Relaxed surfaces of Ni4PdPt3 (P4/mmm)

Miller indices refer to the conventional cell with roughly a = 3.8 Å, c = 7.2 Å. A slab's termination, or an adsorbate's site, needn't be the most stable one. Unless it was free, the lattice is the bulk crystal's, which may come from another functional.

A (112) slab (16 Ni, 4 Pd and 12 Pt atoms, net moment 18.7 μB), relaxed in RPBE:
32
Lattice="5.4768 0 0 0 9.1259 0 0 0 20.8573" pbc="T T F"
Pd 0 5.826 7.081
Pt 0 1.27 7.154
Pt 2.738 1.273 7.169
Ni 1.385 3.503 7.201
Ni 4.092 3.503 7.201
Pt 2.738 5.83 7.168
Ni 1.393 8.097 7.212
Ni 4.084 8.097 7.212
Ni 1.37 1.906 9.338
Ni 4.107 1.906 9.338
Pt 0 4.201 9.324
Ni 1.358 6.468 9.311
Ni 4.119 6.468 9.311
Pd 2.738 4.185 9.371
Pt 0 8.762 9.355
Pt 2.738 8.751 9.381
Ni 1.38 0.281 11.547
Ni 4.097 0.281 11.547
Pt 2.738 2.547 11.534
Pd 0 2.563 11.486
Ni 1.368 4.842 11.519
Ni 4.108 4.842 11.519
Pt 0 7.123 11.477
Pt 2.738 7.112 11.502
Ni 1.346 7.777 13.645
Ni 4.131 7.777 13.645
Pt 0 0.919 13.689
Ni 1.354 3.245 13.657
Ni 4.123 3.245 13.657
Pt 0 5.475 13.688
Pt 2.738 5.478 13.703
Pd 2.738 0.922 13.777

A (112) slab with H added as an adsorbate (1 H, 16 Ni, 4 Pd and 12 Pt atoms, net moment 18.8 μB), relaxed in RPBE with the first 16 atoms held:
33
Lattice="5.4768 0 0 0 9.1259 0 0 0 20.8573" pbc="T T F"
Pd 0 5.826 5.831
Pt 0 1.27 5.904
Pt 2.738 1.273 5.919
Pt 2.738 5.83 5.918
Ni 1.385 3.503 5.951
Ni 4.092 3.503 5.951
Ni 1.393 8.097 5.962
Ni 4.084 8.097 5.962
Ni 1.37 1.906 8.088
Ni 4.107 1.906 8.088
Pt 0 4.201 8.074
Pd 2.738 4.185 8.121
Ni 1.358 6.468 8.061
Ni 4.119 6.468 8.061
Pt 0 8.762 8.105
Pt 2.738 8.751 8.131
Pd 0 2.55 10.243
Pt 0 7.115 10.228
Ni 1.376 0.27 10.293
Ni 4.101 0.27 10.293
Pt 2.739 2.535 10.275
Ni 1.373 4.837 10.266
Ni 4.104 4.837 10.266
Pt 2.739 7.119 10.269
Ni 1.363 3.228 12.402
Ni 4.115 3.228 12.402
Pt 0 5.43 12.427
Ni 1.343 7.739 12.424
Ni 4.135 7.738 12.424
Pt 0 0.939 12.472
Pd 2.739 0.914 12.511
Pt 2.739 5.463 12.451
H 0 8.541 13.335

A (112) slab with H added as an adsorbate (1 H, 16 Ni, 4 Pd and 12 Pt atoms, net moment 18.8 μB), relaxed in RPBE with the first 16 atoms held:
33
Lattice="5.4768 0 0 0 9.1259 0 0 0 20.8573" pbc="T T F"
Pd 0 5.826 5.831
Pt 0 1.27 5.904
Pt 2.738 1.273 5.919
Pt 2.738 5.83 5.918
Ni 1.385 3.503 5.951
Ni 4.092 3.503 5.951
Ni 1.393 8.097 5.962
Ni 4.084 8.097 5.962
Ni 1.37 1.906 8.088
Ni 4.107 1.906 8.088
Pt 0 4.201 8.074
Pd 2.738 4.185 8.121
Ni 1.358 6.468 8.061
Ni 4.119 6.468 8.061
Pt 0 8.762 8.105
Pt 2.738 8.751 8.131
Pd 0 2.552 10.229
Pt 2.738 7.096 10.246
Ni 1.382 0.27 10.29
Ni 4.095 0.27 10.29
Pt 2.738 2.536 10.284
Ni 1.361 4.837 10.265
Ni 4.116 4.837 10.265
Pt 0 7.132 10.251
Pt 0 0.908 12.424
Ni 1.343 3.222 12.404
Ni 4.134 3.222 12.404
Pt 2.738 5.421 12.44
Pt 0 5.46 12.433
Ni 1.371 7.749 12.431
Ni 4.106 7.749 12.431
Pd 2.738 0.928 12.548
H 2.738 8.37 13.288

A (112) slab with H added as an adsorbate (1 H, 16 Ni, 4 Pd and 12 Pt atoms, net moment 18.7 μB), relaxed in RPBE with the first 16 atoms held:
33
Lattice="5.4768 0 0 0 9.1259 0 0 0 20.8573" pbc="T T F"
Pd 0 5.826 5.831
Pt 0 1.27 5.904
Pt 2.738 1.273 5.919
Pt 2.738 5.83 5.918
Ni 1.385 3.503 5.951
Ni 4.092 3.503 5.951
Ni 1.393 8.097 5.962
Ni 4.084 8.097 5.962
Ni 1.37 1.906 8.088
Ni 4.107 1.906 8.088
Pt 0 4.201 8.074
Pd 2.738 4.185 8.121
Ni 1.358 6.468 8.061
Ni 4.119 6.468 8.061
Pt 0 8.762 8.105
Pt 2.738 8.751 8.131
Pd 0 2.549 10.236
Pt 0 7.118 10.222
Pt 2.738 7.102 10.249
Ni 1.382 0.272 10.291
Ni 4.095 0.272 10.291
Pt 2.738 2.544 10.292
Ni 1.366 4.832 10.265
Ni 4.111 4.832 10.265
Ni 1.345 3.249 12.437
Ni 4.132 3.249 12.437
Pt 0 5.491 12.429
Pt 2.738 5.457 12.442
Ni 1.345 7.762 12.39
Ni 4.132 7.762 12.39
Pt 0 0.877 12.48
Pd 2.738 0.887 12.506
H 0 2.456 13.283
